Relaxed surfaces of BeCdSn2As4 (I-4)

Miller indices refer to the conventional cell with roughly a = 5.8 Å, c = 11.6 Å. A slab's termination, or an adsorbate's site, needn't be the most stable one. Unless it was free, the lattice is the bulk crystal's, which may come from another functional.

A (114) slab (40 As, 10 Be, 10 Cd and 20 Sn atoms), relaxed in r2SCAN+rVV10 with the first 26 atoms held:
80
Lattice="8.2243 0 0 0 20.2052 0 0 0 26.3254" pbc="T T F"
Cd 2.056 0.09 11.869
Sn 6.168 0.09 11.869
Sn 2.056 10.192 11.869
Cd 6.168 10.192 11.869
As 2.268 2.69 11.966
As 5.956 2.683 11.971
As 1.844 12.786 11.971
As 6.38 12.792 11.966
As 8.22 6.094 12.84
As 4.108 16.197 12.84
Sn 0 3.467 13.063
Be 4.112 3.467 13.063
As 4.116 5.749 13.087
Be 0 13.57 13.063
Sn 4.112 13.57 13.063
As 0.004 15.852 13.087
Cd 2.056 6.845 14.257
Sn 6.168 6.845 14.257
Sn 2.056 16.947 14.257
Cd 6.168 16.947 14.257
As 2.268 9.445 14.355
As 5.956 9.438 14.359
As 1.844 19.541 14.359
As 6.38 19.547 14.355
As 4.108 2.747 15.229
As 8.22 12.849 15.229
As 2.113 8.004 7.603
As 6.083 8.091 7.682
As 8.11 12.182 7.845
As 0.095 2.479 8.129
As 4.128 2.639 8.098
Be 4.073 9.118 8.176
Sn 8.221 9.564 8.385
As 4.03 11.423 8.676
Sn 3.116 0.358 8.805
Be 0.555 0.555 9.008
As 5.923 15.868 9.231
Cd 1.913 13.104 9.27
Cd 6.261 3.457 9.418
Sn 2.064 3.584 9.39
As 6.402 6.354 9.381
Sn 6.147 13.139 9.369
As 1.919 6.391 9.501
As 2.287 15.734 9.643
As 4.139 9.645 10.446
Sn 8.165 16.588 10.514
As 8.189 19.313 10.526
Be 4.156 16.657 10.574
Sn 4.23 6.847 10.711
Be 8.216 6.841 10.724
As 4.168 19.042 10.69
As 8.219 9.024 10.924
Sn 4.106 0.149 15.369
Be 8.219 0.199 15.445
Sn 0.003 10.243 15.353
As 4.21 12.507 15.449
Be 4.107 10.228 15.467
As 0.03 2.466 15.552
Cd 2.123 13.652 16.497
Sn 2.142 3.533 16.748
Cd 6.151 3.523 16.734
As 2.039 6.162 16.817
As 6.356 6.17 16.788
As 6.173 16.069 16.82
As 2.205 16.227 16.803
Sn 6.232 13.426 16.871
Be 4.242 17.003 17.227
Be 0.101 7.101 17.254
As 8.201 19.58 17.586
As 4.053 9.517 17.652
As 4.059 19.177 17.764
As 0.1 9.331 17.853
Cd 6.198 10.873 18.128
Sn 2.085 11.08 18.159
Sn 6.039 0.487 18.444
Sn 4.194 6.878 18.353
Sn 0.036 16.933 18.358
Cd 2.063 0.532 18.546
As 5.314 2.796 19.257
As 2.871 2.861 19.256
